Relaxed surfaces of Ti3B4Cd2 (P-3m1)

Miller indices refer to the conventional cell with roughly a = 3.0 Å, c = 13.7 Å. A slab's termination, or an adsorbate's site, needn't be the most stable one. Unless it was free, the lattice is the bulk crystal's, which may come from another functional.

A (0001) slab with H added as an adsorbate (B16Cd8HTi12), relaxed in r2SCAN with the first 20 atoms held:
37
Lattice="6.088 0 0 -3.044 5.2724 0 0 0 25.8091" pbc="T T F"
Cd 1.522 0.879 6.057
Cd 4.566 0.879 6.057
Cd 0 3.515 6.057
Cd 3.044 3.515 6.057
Ti 0 0 8.503
Ti 3.044 0 8.503
Ti -1.522 2.636 8.503
Ti 1.522 2.636 8.503
B 1.522 0.879 10.037
B 4.566 0.879 10.037
B 0 1.757 10.026
B 3.044 1.757 10.026
B 0 3.515 10.037
B 3.044 3.515 10.037
B -1.522 4.394 10.026
B 1.522 4.394 10.026
Ti 0 0 11.655
Ti 3.044 0 11.655
Ti -1.522 2.636 11.655
Ti 1.522 2.636 11.655
B 1.523 0.879 13.281
B 4.566 0.879 13.281
B 0 1.759 13.271
B 3.044 1.758 13.268
B 0 3.515 13.287
B 3.044 3.514 13.281
B -1.521 4.393 13.271
B 1.521 4.393 13.271
Ti 0 0 14.772
Ti 3.044 0.004 14.813
Ti 1.526 2.635 14.813
Ti 4.563 2.634 14.813
Cd 0.001 1.784 17.231
Cd 3.045 1.758 17.199
Cd -1.499 4.382 17.231
Cd 1.503 4.382 17.231
H 0 0 18.287

A (0001) slab with H added as an adsorbate (B16Cd8HTi12), relaxed in r2SCAN with the first 20 atoms held:
37
Lattice="6.088 0 0 -3.044 5.2724 0 0 0 25.8091" pbc="T T F"
Cd 1.522 0.879 6.057
Cd 4.566 0.879 6.057
Cd 0 3.515 6.057
Cd 3.044 3.515 6.057
Ti 0 0 8.503
Ti 3.044 0 8.503
Ti -1.522 2.636 8.503
Ti 1.522 2.636 8.503
B 1.522 0.879 10.037
B 4.566 0.879 10.037
B 0 1.757 10.026
B 3.044 1.757 10.026
B 0 3.515 10.037
B 3.044 3.515 10.037
B -1.522 4.394 10.026
B 1.522 4.394 10.026
Ti 0 0 11.655
Ti 3.044 0 11.655
Ti -1.522 2.636 11.655
Ti 1.522 2.636 11.655
B 1.522 0.879 13.275
B 4.566 0.882 13.287
B -0.004 1.76 13.273
B 3.048 1.76 13.273
B -0.003 3.513 13.287
B 3.047 3.513 13.287
B -1.522 4.389 13.273
B 1.522 4.394 13.265
Ti 0.009 0.005 14.779
Ti 3.035 0.005 14.779
Ti 1.522 2.626 14.779
Ti -1.522 2.636 14.896
Cd 1.522 4.394 17.091
Cd 0.002 1.756 17.281
Cd 3.042 1.756 17.281
Cd -1.522 4.396 17.281
H 1.522 0.879 18.408

A (0001) slab with H added as an adsorbate (B16Cd8HTi12), relaxed in r2SCAN with the first 20 atoms held:
37
Lattice="6.088 0 0 -3.044 5.2724 0 0 0 25.8091" pbc="T T F"
Cd 1.522 0.879 6.057
Cd 4.566 0.879 6.057
Cd 0 3.515 6.057
Cd 3.044 3.515 6.057
Ti 0 0 8.503
Ti 3.044 0 8.503
Ti -1.522 2.636 8.503
Ti 1.522 2.636 8.503
B 1.522 0.879 10.037
B 4.566 0.879 10.037
B 0 1.757 10.026
B 3.044 1.757 10.026
B 0 3.515 10.037
B 3.044 3.515 10.037
B -1.522 4.394 10.026
B 1.522 4.394 10.026
Ti 0 0 11.655
Ti 3.044 0 11.655
Ti -1.522 2.636 11.655
Ti 1.522 2.636 11.655
B 1.523 0.878 13.284
B 4.566 0.878 13.284
B 0 1.757 13.275
B 3.044 1.757 13.268
B 0 3.516 13.284
B 3.044 3.515 13.279
B -1.521 4.394 13.268
B 1.521 4.394 13.268
Ti 3.044 0 14.817
Ti -1.523 2.637 14.8
Ti 1.523 2.637 14.8
Ti -3.044 5.272 14.8
Cd 3.044 1.744 17.182
Cd -1.51 4.4 17.182
Cd 1.51 4.4 17.182
Cd 0 1.757 17.273
H 0 1.757 19.003
